Relaxed structures from a DFT study of these cases:
- the reaction O-H* + Hf(NMe2)4 → O-Hf(NMe2)3* + HNMe2 (Hf(NMe2)4 = tetrakis(dimethylamido)hafnium) at a full inhibitor layer of trimethoxy(propyl)silane (bound by Si(nPr)(OMe)3 + H* → SiC5H13O2* + CH4O; 2.8 per nm²), less one molecule per cell, on amorphous SiO2 with 4.1 OH per nm²
- tetrakis(dimethylamido)hafnium adsorbed on a full inhibitor layer of trimethoxy(propyl)silane (bound by Si(nPr)(OMe)3 + H* → SiC5H13O2* + CH4O; 2.8 per nm²), less one molecule per cell, on amorphous SiO2 with 4.1 OH per nm²
- the reaction O-[C5H13O2Si]* + Hf(NMe2)4 → O-Hf(NMe2)3* + [C5H13O2Si]NMe2 (Hf(NMe2)4 = tetrakis(dimethylamido)hafnium) at a full inhibitor layer of trimethoxy(propyl)silane (bound by Si(nPr)(OMe)3 + H* → SiC5H13O2* + CH4O; 2.8 per nm²), less one molecule per cell, on amorphous SiO2 with 4.1 OH per nm²
- the reaction O-H* + Hf(NMe2)4 → O-Hf(NMe2)3* + HNMe2 (Hf(NMe2)4 = tetrakis(dimethylamido)hafnium) at a full inhibitor layer of trimethoxy(propyl)silane (bound by Si(nPr)(OMe)3 + H* → SiC5H13O2* + CH4O; 2.8 per nm²) on amorphous SiO2 with 4.1 OH per nm²
- tetrakis(dimethylamido)hafnium adsorbed on a full inhibitor layer of trimethoxy(propyl)silane (bound by Si(nPr)(OMe)3 + H* → SiC5H13O2* + CH4O; 2.8 per nm²) on amorphous SiO2 with 4.1 OH per nm²
- the reaction O-[C5H13O2Si]* + Hf(NMe2)4 → O-Hf(NMe2)3* + [C5H13O2Si]NMe2 (Hf(NMe2)4 = tetrakis(dimethylamido)hafnium) at a full inhibitor layer of trimethoxy(propyl)silane (bound by Si(nPr)(OMe)3 + H* → SiC5H13O2* + CH4O; 2.8 per nm²) on amorphous SiO2 with 4.1 OH per nm²

They can include metastable forms and reference structures, such as a clean host or a free molecule. Learned potentials proposed many of the starting structures, and made any amorphous part.

A slab (C15H48O66Si32), relaxed in r2SCAN+rVV10 with the first 34 atoms held:
161
Lattice="12.0481 0 0 -0.1842 12.0409 0 0 0 30" pbc="T T F"
H 6.495 8.504 6
H 1.397 2.37 6.221
H 5.891 4.253 6.189
H 11.44 11.547 6.236
O 0.269 11.591 6.618
O 0.771 2.226 6.933
O 8.161 3.645 7.092
H 10.633 4.226 7.212
Si 6.606 3.958 7.436
Si 6.571 8.685 7.449
Si 0.771 0.764 7.654
O 7.192 10.182 7.744
H 2.94 4.14 7.884
Si 9.444 3.98 8.027
O 5.941 2.668 8.148
O 7.549 7.546 8.092
O 5.076 8.57 8.086
O 2.237 0.405 8.21
O 6.488 5.182 8.481
O 9.145 0.083 8.704
O 11.695 0.874 8.784
O 9.067 5.368 8.81
O 3.884 10.753 8.875
O 9.703 2.679 8.951
Si 7.654 6.183 8.968
Si 7.948 10.878 9.001
Si 3.326 0.06 9.346
Si 10.2 1.178 9.301
Si 4.285 9.267 9.312
O 8.806 9.659 9.647
O 2.968 8.441 9.835
O 6.863 11.426 10.101
O 5.329 9.28 10.562
O 2.308 11.819 10.685
Si 3.021 4.304 9.33
O 3.026 5.898 9.482
O 4.473 1.162 9.663
Si 5.366 2.512 9.663
O 4.384 3.741 9.992
O 1.799 3.61 10.14
O 7.306 6.462 10.52
Si 2.846 7.029 10.591
O 6.559 2.622 10.77
O 10.344 1.086 10.901
Si 9.196 9.473 11.217
O 1.405 6.789 11.302
O 10.668 10.034 11.49
O 11.742 3.269 11.55
O 4.122 7.052 11.607
Si 1.313 3.329 11.661
O 9.017 7.957 11.723
Si 7.111 11.473 11.717
O 9.062 3.159 11.839
Si 10.487 2.33 11.924
Si 4.973 8.413 11.923
O 7.965 0.852 12.036
Si 7.599 2.416 11.993
Si 7.666 7.088 11.963
Si 1.986 0.308 12.118
O 8.165 10.336 12.1
O 1.981 1.94 12.198
O 0.292 11.864 12.319
O 6.407 7.973 12.522
O 1.727 4.578 12.639
Si 1.183 6.117 12.773
Si 11.408 10.643 12.79
O 5.898 11.308 12.78
O 4.002 9.294 12.867
O 7.959 5.954 13.052
O 0.272 9.406 13.294
O 2.712 11.635 13.251
O 10.759 1.827 13.419
O 11.738 6.081 13.406
O 7.046 2.776 13.466
H 9.338 3.871 13.595
O 1.937 7.199 13.74
Si 3.339 10.311 13.943
O 10.364 11.283 13.87
Si 1.128 8.508 14.334
Si 5.928 11.322 14.429
Si 10.277 0.732 14.512
O 9.293 4.219 14.495
Si 8.583 5.677 14.524
O 8.736 1.092 14.836
Si 7.342 1.947 14.865
H 1.035 2.813 14.872
Si 11.294 6.515 14.941
O 9.708 6.799 14.873
H 4.72 7.685 14.87
O 2.287 9.493 14.868
O 4.489 10.797 14.947
O 6.223 0.783 14.966
O 7.042 10.322 15.038
H 2.322 1.591 15.078
O 0.049 7.884 15.362
C 1.815 2.442 15.543
H 2.549 3.234 15.703
O 7.459 5.615 15.682
H 10.045 9.951 15.85
O 11.123 0.883 15.857
C 4.931 7.701 15.941
O 11.723 5.361 15.984
H 7.089 6.482 15.978
O 7.137 2.886 16.142
H 7.207 3.852 16.051
O 6.319 7.95 16.166
H 4.691 6.724 16.36
H 4.306 8.458 16.418
Si 7.025 9.421 16.418
O 0.831 11.433 16.659
O 1.258 2.084 16.804
O 8.514 8.962 16.835
H 9.627 2.993 16.896
C 9.685 9.771 16.862
Si 0.253 0.813 16.979
H 2.175 6.894 17.083
H 2.051 9.925 17.311
H 10.454 9.227 17.41
H 9.496 10.731 17.355
H 2.778 11.544 17.386
H 8.986 4.515 17.541
H 5.086 10.463 17.459
C 1.855 10.973 17.533
Si 11.622 5.337 17.625
C 9.587 3.632 17.777
C 6.136 10.345 17.754
H 6.529 11.369 17.809
O 10.674 6.643 17.913
H 1.872 4.65 18.113
C 1.912 6.833 18.145
O 10.908 3.99 18.185
H 1.198 7.645 18.318
C 1.233 5.484 18.423
H 9.104 3.093 18.594
H 1.551 11.056 18.582
C 11.633 0.863 18.705
H 10.672 1.385 18.671
H 3.902 6.287 18.821
H 3.611 8.03 18.794
H 9.191 7.572 18.948
C 3.151 7.06 19
H 5.937 8.619 19.046
H 11.221 11.878 19.024
C 6.217 9.674 19.13
C 10.06 6.947 19.152
H 0.762 2.536 19.363
H 1.086 5.361 19.504
H 7.256 9.68 19.475
C 0.486 1.55 19.74
H 9.735 6.04 19.673
H 10.75 7.495 19.802
H 4.279 10.326 19.842
H 1.421 0.992 19.854
H 2.899 7.032 20.063
C 5.325 10.357 20.159
H 5.6 11.408 20.276
H 10.945 2.296 20.998
C 11.85 1.691 21.092
H 5.391 9.878 21.137
H 11.558 0.717 21.493
H 0.453 2.173 21.824

A slab (C23H72HfN4O66Si32), relaxed in r2SCAN+rVV10 with the first 34 atoms held:
198
Lattice="12.0481 0 0 -0.1842 12.0409 0 0 0 32.5" pbc="T T F"
H 6.495 8.504 6
H 1.397 2.37 6.221
H 5.891 4.253 6.189
H 11.44 11.547 6.236
O 0.269 11.591 6.618
O 0.771 2.226 6.933
O 8.161 3.645 7.092
H 10.633 4.226 7.212
Si 6.606 3.958 7.436
Si 6.571 8.685 7.449
Si 0.771 0.764 7.654
O 7.192 10.182 7.744
H 2.94 4.14 7.884
Si 9.444 3.98 8.027
O 5.941 2.668 8.148
O 7.549 7.546 8.092
O 5.076 8.57 8.086
O 2.237 0.405 8.21
O 6.488 5.182 8.481
O 9.145 0.083 8.704
O 11.695 0.874 8.784
O 9.067 5.368 8.81
O 3.884 10.753 8.875
O 9.703 2.679 8.951
Si 7.654 6.183 8.968
Si 7.948 10.878 9.001
Si 3.326 0.06 9.347
Si 10.2 1.178 9.301
Si 4.285 9.267 9.312
O 8.806 9.659 9.647
O 2.968 8.441 9.835
O 6.863 11.426 10.101
O 5.329 9.28 10.562
O 2.308 11.819 10.685
Si 3.007 4.311 9.332
O 2.994 5.9 9.516
O 4.474 1.164 9.666
Si 5.365 2.518 9.672
O 4.37 3.742 9.99
O 1.775 3.619 10.131
O 7.297 6.473 10.516
Si 2.83 7.043 10.617
O 6.53 2.643 10.818
O 10.338 1.078 10.897
Si 9.21 9.468 11.209
O 1.396 6.821 11.357
O 10.7 9.995 11.445
O 11.729 3.268 11.573
O 4.109 7.068 11.63
Si 1.297 3.342 11.653
O 9.008 7.959 11.728
Si 7.125 11.468 11.716
O 9.065 3.159 11.827
Si 10.475 2.316 11.927
Si 4.963 8.433 11.932
O 7.946 0.858 12.032
Si 7.602 2.424 12.025
Si 7.653 7.094 11.963
Si 1.979 0.33 12.102
O 8.212 10.361 12.098
O 1.982 1.959 12.177
O 0.285 11.878 12.274
O 6.398 7.986 12.529
O 1.715 4.587 12.637
Si 11.458 10.61 12.729
Si 1.182 6.125 12.822
O 5.922 11.253 12.779
O 3.975 9.325 12.856
O 7.951 5.952 13.041
O 0.379 9.392 13.178
O 2.693 11.682 13.251
O 10.739 1.771 13.406
O 7.161 2.774 13.538
O 11.76 6.074 13.512
H 9.33 3.918 13.597
O 1.959 7.186 13.802
O 10.432 11.196 13.849
Si 3.32 10.357 13.931
Si 1.156 8.533 14.311
Si 5.924 11.324 14.426
Si 10.311 0.639 14.487
H 5.203 3.098 14.542
O 9.364 4.295 14.486
Si 8.572 5.71 14.528
H 1.537 2.431 14.555
H 3.734 4.066 14.573
O 8.762 0.932 14.805
O 6.218 0.796 14.907
Si 7.432 1.88 14.923
H 0.011 3.312 14.864
O 9.672 6.877 14.868
O 2.28 9.537 14.872
O 4.469 10.837 14.929
Si 11.259 6.617 14.998
H 4.692 8.361 14.998
O 6.997 10.342 15.126
C 1.012 3.1 15.243
C 4.379 3.409 15.169
H 1.562 4.036 15.304
O 0.013 8.014 15.326
H 4.992 6.681 15.413
H 3.8 2.536 15.47
H 9.589 9.698 15.594
O 7.429 5.715 15.661
O 11.166 0.797 15.825
C 5.006 7.7 15.8
H 5.558 4.8 16.039
H 7.174 6.615 15.977
O 7.322 2.718 16.245
O 11.648 5.605 16.188
O 6.333 7.993 16.222
H 3.232 5.471 16.325
N 4.873 4.114 16.365
O 0.953 2.545 16.549
H 4.303 7.786 16.634
Si 6.863 9.526 16.552
O 1.299 11.967 16.618
H 10.072 3.179 16.735
C 9.568 9.763 16.682
Si 0.341 1.072 16.876
C 3.736 4.779 17.011
H 9.739 10.799 16.986
H 10.351 9.124 17.083
O 8.323 9.304 17.201
H 0.693 10.066 17.221
H 3.023 4.014 17.315
H 9.014 4.492 17.286
H 4.663 10.186 17.321
H 2.432 10.398 17.272
H 8.714 0.89 17.431
H 4.365 1.126 17.358
C 1.447 10.827 17.453
C 9.715 3.72 17.613
H 2.238 7.081 17.615
C 5.67 10.303 17.736
Si 11.475 5.663 17.825
H 5.832 11.386 17.801
H 2.838 1.835 17.868
H 4.058 5.322 17.897
Hf 6.312 2.991 18.025
H 6.044 6.057 17.96
O 10.492 6.958 18.031
C 3.81 1.49 18.237
H 9.188 3.037 18.278
O 10.81 4.277 18.339
C 8.38 0.579 18.421
H 7.907 11.559 18.373
H 7.676 6.445 18.494
H 1.37 11.093 18.512
C 11.754 1.08 18.604
H 10.84 1.672 18.551
C 1.826 7.074 18.63
H 1.57 4.926 18.676
H 1.21 7.978 18.699
C 0.966 5.827 18.822
C 6.74 5.95 18.795
H 11.435 0.07 18.893
H 3.636 0.611 18.877
N 7.303 1.408 18.909
N 4.545 2.527 18.92
H 9.238 0.621 19.102
H 5.623 8.593 19.058
C 5.718 9.681 19.137
N 6.94 4.562 19.152
H 9.37 8.213 19.183
H 0.968 2.655 19.329
C 10.222 7.542 19.299
H 3.68 7.907 19.418
H 6.324 6.516 19.643
H 6.702 9.856 19.585
H 3.637 10.063 19.621
C 0.591 1.695 19.689
H 3.473 6.183 19.727
C 2.948 7.139 19.659
H 11.085 8.117 19.653
H 1.469 1.069 19.875
H 2.926 3.505 19.886
H 0.632 5.771 19.868
H 9.975 6.783 20.048
C 3.891 3.016 20.102
H 8.828 4.863 20.063
C 4.628 10.225 20.054
H 4.743 11.299 20.203
C 7.03 1.041 20.287
C 7.828 4.465 20.293
H 6.683 12.002 20.395
H 7.953 3.429 20.605
H 4.529 3.746 20.606
H 6.15 1.56 20.669
H 2.55 7.357 20.653
H 3.671 2.203 20.816
H 11.034 2.595 20.815
H 7.884 1.286 20.941
C 11.873 1.915 20.986
H 4.648 9.742 21.034
H 7.435 5.035 21.149
H 11.469 0.975 21.372
H 0.462 2.35 21.759

A slab (C21H65HfN3O66Si32), relaxed in r2SCAN+rVV10 with the first 34 atoms held:
188
Lattice="12.0481 0 0 -0.1842 12.0409 0 0 0 32.5" pbc="T T F"
H 6.495 8.504 6
H 1.397 2.37 6.221
H 5.891 4.253 6.189
H 11.44 11.547 6.236
O 0.269 11.591 6.618
O 0.771 2.226 6.933
O 8.161 3.645 7.092
H 10.633 4.226 7.212
Si 6.606 3.958 7.436
Si 6.571 8.685 7.449
Si 0.771 0.764 7.654
O 7.192 10.182 7.744
H 2.94 4.14 7.884
Si 9.444 3.98 8.027
O 5.941 2.668 8.148
O 7.549 7.546 8.092
O 5.076 8.57 8.086
O 2.237 0.405 8.21
O 6.488 5.182 8.481
O 9.145 0.083 8.704
O 11.695 0.874 8.784
O 9.067 5.368 8.81
O 3.884 10.753 8.875
O 9.703 2.679 8.951
Si 7.654 6.183 8.968
Si 7.948 10.878 9.001
Si 3.326 0.06 9.347
Si 10.2 1.178 9.301
Si 4.285 9.267 9.312
O 8.806 9.659 9.647
O 2.968 8.441 9.835
O 6.863 11.426 10.101
O 5.329 9.28 10.562
O 2.308 11.819 10.685
Si 3.014 4.302 9.329
O 3.021 5.895 9.491
O 4.477 1.159 9.664
Si 5.367 2.513 9.671
O 4.372 3.734 9.994
O 1.778 3.611 10.122
O 7.303 6.466 10.519
Si 2.845 7.032 10.594
O 6.538 2.632 10.808
O 10.33 1.075 10.901
Si 9.202 9.462 11.211
O 1.4 6.808 11.302
O 10.686 10.005 11.452
Si 1.299 3.329 11.644
O 11.728 3.253 11.566
O 4.118 7.058 11.614
O 9.01 7.953 11.731
Si 7.114 11.46 11.72
Si 10.476 2.308 11.938
O 9.057 3.145 11.853
Si 4.963 8.425 11.925
Si 7.587 2.415 12.031
Si 7.654 7.088 11.967
Si 1.978 0.319 12.107
O 7.936 0.848 12.052
O 8.196 10.348 12.1
O 1.98 1.948 12.179
O 0.281 11.875 12.284
O 6.402 7.99 12.519
O 1.715 4.584 12.613
Si 11.439 10.618 12.74
Si 1.173 6.119 12.761
O 5.916 11.248 12.793
O 3.976 9.308 12.854
O 7.924 5.952 13.059
O 0.347 9.395 13.197
O 2.69 11.654 13.252
O 10.754 1.778 13.425
O 11.723 6.098 13.383
O 7.101 2.77 13.531
H 9.311 3.913 13.55
O 1.941 7.174 13.75
Si 3.317 10.327 13.933
O 10.406 11.213 13.853
Si 1.141 8.506 14.292
Si 5.913 11.307 14.441
Si 10.302 0.654 14.504
H 0.723 3 14.539
O 9.333 4.253 14.454
Si 8.557 5.675 14.535
H 5.037 7.571 14.596
O 8.756 0.981 14.831
O 6.212 0.78 14.932
Si 7.395 1.894 14.907
H 2.265 2.17 14.915
Si 11.264 6.559 14.904
O 9.678 6.829 14.858
O 2.271 9.5 14.862
O 4.461 10.807 14.941
O 6.981 10.318 15.144
C 1.527 2.896 15.271
O 0.011 7.943 15.299
H 2.015 3.865 15.387
H 9.516 9.653 15.567
O 7.469 5.651 15.713
C 5.012 7.57 15.685
O 11.158 0.769 15.853
O 11.712 5.448 15.982
H 7.155 6.536 16.004
H 4.783 6.56 16.025
H 4.234 8.251 16.034
O 7.292 2.747 16.236
O 6.293 7.931 16.203
O 0.992 2.515 16.529
Si 6.831 9.454 16.542
H 10.237 3.167 16.552
O 1.326 11.95 16.596
C 9.55 9.614 16.656
Si 0.368 1.052 16.864
H 4.653 1.557 16.88
H 2.375 6.767 16.863
H 10.285 8.872 16.958
H 9.836 10.599 17.039
H 9.171 4.41 17.227
O 8.287 9.238 17.204
H 0.724 10.052 17.217
H 2.466 10.37 17.202
H 3.142 2.275 17.445
H 4.64 10.049 17.378
C 1.493 10.806 17.422
C 9.901 3.636 17.477
Si 11.751 5.484 17.622
H 8.927 0.642 17.686
C 4.099 1.857 17.777
C 5.655 10.216 17.756
H 5.768 11.307 17.784
H 1.907 4.585 17.969
C 2.248 6.723 17.952
O 10.919 6.853 17.97
H 9.429 2.881 18.113
H 6.442 5.898 18.086
Hf 6.832 2.946 18.173
O 10.997 4.168 18.209
H 1.718 7.644 18.225
H 3.875 0.94 18.346
C 1.407 5.498 18.311
H 4.235 7.526 18.335
H 4.138 5.762 18.372
H 1.46 11.07 18.483
C 11.883 1.068 18.63
N 4.857 2.81 18.571
H 8.053 6.401 18.603
C 3.609 6.684 18.628
H 7.9 11.401 18.565
C 8.528 0.357 18.664
H 10.973 1.664 18.706
H 11.603 0.054 18.939
C 7.142 5.872 18.925
N 7.576 1.335 19.143
H 5.857 8.547 19.13
H 1.173 2.636 19.224
C 5.77 9.637 19.173
N 7.405 4.509 19.339
C 10.807 7.436 19.257
H 9.9 8.042 19.279
H 9.373 0.261 19.358
H 1.332 5.402 19.403
H 11.669 8.081 19.462
H 1.781 1.04 19.595
C 0.873 1.652 19.591
H 3.2 3.668 19.57
H 3.656 9.586 19.636
H 6.699 9.981 19.637
H 6.69 6.452 19.745
H 3.504 6.708 19.717
C 4.167 3.194 19.781
H 10.739 6.679 20.045
C 4.577 10.012 20.043
H 4.445 11.097 20.081
H 9.292 4.898 20.216
H 3.959 2.32 20.42
H 4.773 3.9 20.353
H 6.622 0.046 20.534
C 7.116 1.025 20.483
C 8.312 4.464 20.466
H 6.404 1.776 20.836
H 8.484 3.434 20.784
C 0.333 1.787 21.009
H 11.511 2.448 21.02
H 4.69 9.647 21.067
H 7.957 1.004 21.193
H 7.911 5.026 21.324
H 0.02 0.817 21.407
H 1.082 2.202 21.686

A slab (C15H48O66Si32), relaxed in r2SCAN+rVV10 with the first 34 atoms held:
161
Lattice="12.0481 0 0 -0.1842 12.0409 0 0 0 30" pbc="T T F"
H 6.495 8.504 6
H 1.397 2.37 6.221
H 5.891 4.253 6.189
H 11.44 11.547 6.235
O 0.269 11.591 6.618
O 0.771 2.226 6.933
O 8.161 3.645 7.092
H 10.633 4.226 7.212
Si 6.606 3.958 7.436
Si 6.571 8.685 7.449
Si 0.771 0.764 7.654
O 7.192 10.182 7.744
H 2.94 4.14 7.884
Si 9.444 3.98 8.027
O 5.941 2.668 8.148
O 7.549 7.546 8.092
O 5.076 8.57 8.086
O 2.237 0.405 8.21
O 6.488 5.182 8.481
O 9.145 0.083 8.704
O 11.695 0.874 8.784
O 9.067 5.368 8.81
O 3.884 10.753 8.875
O 9.703 2.679 8.951
Si 7.654 6.183 8.968
Si 7.948 10.878 9.001
Si 3.326 0.06 9.346
Si 10.2 1.178 9.301
Si 4.285 9.267 9.312
O 8.806 9.659 9.647
O 2.968 8.441 9.835
O 6.863 11.426 10.101
O 5.329 9.28 10.562
O 2.308 11.819 10.685
Si 3.029 4.303 9.33
O 3.046 5.895 9.494
O 4.478 1.156 9.662
Si 5.375 2.505 9.673
O 4.385 3.731 9.998
O 1.79 3.618 10.122
O 7.295 6.458 10.517
Si 2.846 7.034 10.591
O 6.547 2.601 10.813
O 10.337 1.077 10.899
Si 9.188 9.45 11.211
O 1.39 6.821 11.274
O 10.668 10 11.443
O 11.717 3.274 11.527
Si 1.285 3.344 11.636
O 4.104 7.067 11.629
O 9.009 7.936 11.725
Si 7.111 11.454 11.72
Si 10.49 2.311 11.932
O 9.062 3.136 11.861
Si 4.966 8.425 11.932
O 7.982 0.822 12.049
Si 7.605 2.383 12.029
Si 7.651 7.076 11.965
Si 1.961 0.327 12.1
O 8.156 10.309 12.099
O 1.952 1.957 12.177
O 0.263 11.878 12.252
O 6.399 7.97 12.521
O 1.678 4.609 12.603
Si 1.142 6.149 12.736
Si 11.419 10.629 12.723
O 5.897 11.303 12.786
O 3.999 9.314 12.881
O 7.93 5.932 13.049
O 0.335 9.42 13.192
O 2.661 11.654 13.249
O 11.681 6.145 13.331
O 10.805 1.801 13.417
O 7.115 2.705 13.536
H 9.346 3.853 13.587
O 1.902 7.206 13.732
H 3.587 3.204 13.781
O 10.371 11.229 13.812
Si 3.309 10.339 13.935
Si 1.109 8.538 14.299
Si 5.921 11.274 14.436
Si 10.39 0.67 14.506
O 9.349 4.228 14.477
Si 8.566 5.647 14.517
H 1.063 3.24 14.695
C 3.903 3.306 14.819
H 4.855 3.842 14.829
H 4.275 7.297 14.764
O 8.87 1.036 14.913
Si 7.464 1.87 14.926
Si 11.255 6.562 14.875
O 9.661 6.802 14.871
O 2.254 9.524 14.87
O 4.438 10.867 14.94
O 6.362 0.69 15.031
O 6.914 10.145 15.023
H 4.085 2.302 15.213
H 2.729 5.053 15.26
O -0.022 7.95 15.289
C 2.854 4.035 15.649
H 9.623 9.457 15.592
O 11.398 0.713 15.749
C 1.492 3.327 15.699
O 7.438 5.522 15.664
C 4.582 7.405 15.805
O 11.721 5.481 15.939
H 6.911 6.334 15.852
O 5.968 7.732 15.869
H 1.612 2.307 16.059
H 7.31 3.77 16.113
O 7.284 2.802 16.212
H 4.427 6.454 16.317
H 3.968 8.17 16.282
Si 6.7 9.138 16.312
H 2.354 12.037 16.455
C 9.351 9.321 16.638
H 3.231 4.148 16.672
Si 0.285 4.218 16.776
O 8.145 8.578 16.764
O -0.025 10.579 16.868
H 10.139 8.762 17.136
H 9.258 10.301 17.114
Si 11.848 0.109 17.201
O 11.109 3.27 17.258
H 1.608 6.659 17.291
C 2.479 0.463 17.443
H 3.089 1.367 17.439
H 1.642 9.485 17.387
H 4.753 10.151 17.423
H 9.641 4.74 17.485
C 5.812 10.028 17.68
H 6.217 11.049 17.699
O 1.147 0.811 17.797
C 0.665 9.756 17.796
H 9.538 0.355 17.935
H 9.185 3.091 17.929
C 9.994 3.818 17.958
H 0.094 8.84 17.964
O 0.967 4.851 18.122
C 1.722 6.044 18.191
H 2.708 11.811 18.181
H 2.783 5.812 18.326
C 10.506 0.35 18.454
H 5.707 7.296 18.513
H 10.631 1.365 18.841
H 0.818 10.254 18.759
H 4.193 8.118 18.907
H 10.264 4.033 18.996
H 1.385 6.629 19.051
C 5.947 9.386 19.069
C 5.251 8.035 19.177
H 10.23 10.373 19.248
H 7.007 9.269 19.317
C 10.283 11.401 19.622
H 5.529 10.066 19.818
H 8.159 11.57 20.006
H 5.303 7.641 20.193
H 11.216 11.471 20.19
C 9.103 11.661 20.55
H 9.333 0.631 20.961
H 9.079 10.957 21.384

A slab (C23H72HfN4O66Si32), relaxed in r2SCAN+rVV10 with the first 34 atoms held:
198
Lattice="12.0481 0 0 -0.1842 12.0409 0 0 0 32.5" pbc="T T F"
H 6.495 8.504 6
H 1.397 2.37 6.221
H 5.891 4.253 6.189
H 11.44 11.547 6.236
O 0.269 11.591 6.618
O 0.771 2.226 6.933
O 8.161 3.645 7.092
H 10.633 4.226 7.212
Si 6.606 3.958 7.436
Si 6.571 8.685 7.449
Si 0.771 0.764 7.654
O 7.192 10.182 7.744
H 2.94 4.14 7.884
Si 9.444 3.98 8.027
O 5.941 2.668 8.148
O 7.549 7.546 8.092
O 5.076 8.57 8.086
O 2.237 0.405 8.21
O 6.488 5.182 8.481
O 9.145 0.083 8.704
O 11.695 0.874 8.784
O 9.067 5.368 8.81
O 3.884 10.753 8.875
O 9.703 2.679 8.951
Si 7.654 6.183 8.968
Si 7.948 10.878 9.001
Si 3.326 0.06 9.347
Si 10.2 1.178 9.301
Si 4.285 9.267 9.312
O 8.806 9.659 9.647
O 2.968 8.441 9.835
O 6.863 11.426 10.101
O 5.329 9.28 10.562
O 2.308 11.819 10.685
Si 3.023 4.322 9.338
O 2.993 5.908 9.547
O 4.473 1.166 9.67
Si 5.376 2.513 9.675
O 4.399 3.755 9.967
O 1.809 3.627 10.162
O 7.288 6.465 10.51
Si 2.806 7.055 10.645
O 6.547 2.612 10.827
O 10.351 1.061 10.895
Si 9.218 9.454 11.199
O 1.373 6.823 11.388
O 10.716 9.972 11.404
O 11.722 3.27 11.525
Si 1.283 3.364 11.669
O 4.089 7.092 11.658
O 9.026 7.941 11.704
Si 7.146 11.469 11.718
O 9.091 3.163 11.782
Si 10.491 2.311 11.907
Si 7.668 7.086 11.946
Si 4.973 8.439 11.937
O 8.006 0.845 12.03
Si 7.648 2.412 12.013
Si 1.971 0.348 12.095
O 8.204 10.332 12.09
O 1.953 1.975 12.208
O 0.273 11.899 12.251
H 3.819 4.045 12.478
O 6.418 7.982 12.506
H 5.504 4.446 12.724
O 1.614 4.611 12.675
Si 11.46 10.612 12.682
O 5.962 11.321 12.819
Si 1.139 6.168 12.884
O 4.039 9.358 12.886
O 7.968 5.929 13.009
H 4.88 2.864 13.235
C 4.65 3.929 13.165
O 0.418 9.444 13.157
O 2.694 11.694 13.234
O 10.76 1.796 13.403
O 7.29 2.745 13.555
H 9.524 3.959 13.615
O 11.765 6.098 13.668
O 10.371 11.183 13.749
O 1.947 7.264 13.792
Si 3.352 10.39 13.93
Si 1.154 8.599 14.327
H 3.892 5.509 14.385
Si 10.402 0.61 14.453
O 9.465 4.346 14.495
C 4.304 4.507 14.526
Si 8.631 5.74 14.482
H 5.369 7.43 14.538
Si 5.961 11.356 14.467
H 2.481 3.366 14.637
O 9.627 6.986 14.805
Si 7.557 1.896 14.939
O 2.303 9.592 14.88
O 4.471 10.946 14.931
O 6.362 0.805 15.017
O 8.907 0.967 14.953
H 5.217 4.632 15.116
Si 11.211 6.725 15.128
O 6.963 10.29 15.149
C 3.302 3.637 15.302
H 0.269 4.093 15.295
O -0.011 8.133 15.329
H 2.472 0.825 15.528
O 11.478 0.629 15.642
H 3.795 2.698 15.575
O 7.48 5.588 15.605
C 5.163 7.654 15.584
H 4.477 8.498 15.649
H 9.472 9.337 15.597
H 0.85 2.498 15.839
H 7.164 6.429 16.008
H 4.696 6.79 16.042
C 0.365 3.415 16.14
H 7.52 3.806 16.12
O 7.441 2.842 16.226
O 6.395 7.931 16.262
H 11.408 3.19 16.505
O 11.376 5.916 16.472
O 2.683 6.068 16.496
H 2.44 11.413 16.532
C 2.57 0.458 16.554
Si 6.826 9.488 16.589
C 9.496 9.641 16.643
H 9.706 10.709 16.696
Si 2.702 4.478 16.851
H 3.496 0.846 16.975
H 2.859 8.028 17.019
O 0.116 10.64 17.019
Si 0.012 0.202 17.109
O 1.118 4.022 17.223
H 10.289 9.101 17.155
O 8.266 9.382 17.307
O 1.474 0.903 17.358
C 2.378 7.121 17.389
H 1.302 7.289 17.427
H 4.611 10.106 17.48
H 5.757 11.416 17.577
H 1.869 9.815 17.739
C 5.649 10.337 17.749
H 9.003 6.821 17.769
H 9.871 0.849 17.854
H 5.74 4.659 17.934
H 7.637 5.725 17.979
C 0.832 9.974 18.05
H 4.705 6.093 18.06
H 4.845 2.475 18.229
N 3.682 4.247 18.236
H 0.366 9.005 18.233
C 10.826 0.732 18.384
C 4.858 5.083 18.436
Hf 11.451 5.268 18.44
C 8.56 6.084 18.445
H 2.744 6.921 18.398
H 3.104 2.241 18.523
H 11.084 1.739 18.733
C 3.95 2.896 18.713
N 9.468 4.984 18.711
H 7.979 3.491 18.766
H 6.183 7.878 19.021
H 0.844 10.546 18.983
H 1.253 2.46 19.106
C 5.892 10.022 19.233
H 10.182 10.833 19.213
H 9.99 8.09 19.293
C 8.775 3.912 19.396
H 8.273 6.605 19.371
H 4.52 8.348 19.376
H 5.092 5.156 19.504
N 11.771 6.974 19.535
H 6.934 10.235 19.484
H 9.467 3.11 19.644
C 5.568 8.578 19.592
C 10.43 11.834 19.579
H 4.13 2.906 19.794
H 5.28 10.693 19.845
N -0.017 3.918 19.897
H 8.576 0.418 19.967
C 10.799 7.941 20.007
C 0.898 2.819 20.065
H 11.362 11.732 20.146
H 1.577 6.181 20.174
H 1.469 7.954 20.235
H 11.269 8.919 20.178
H 8.308 4.263 20.33
C 0.903 7.019 20.379
C 9.513 0.276 20.512
H 0.416 1.973 20.585
H 1.767 3.105 20.68
H 5.74 8.38 20.652
H 9.777 1.234 20.967
H 10.351 7.635 20.968
H 10.764 5.088 21.136
C 11.452 4.242 21.196
H 9.147 11.602 21.317
H 0.637 6.966 21.445
H 10.89 3.388 21.605
H 0.186 4.491 21.929
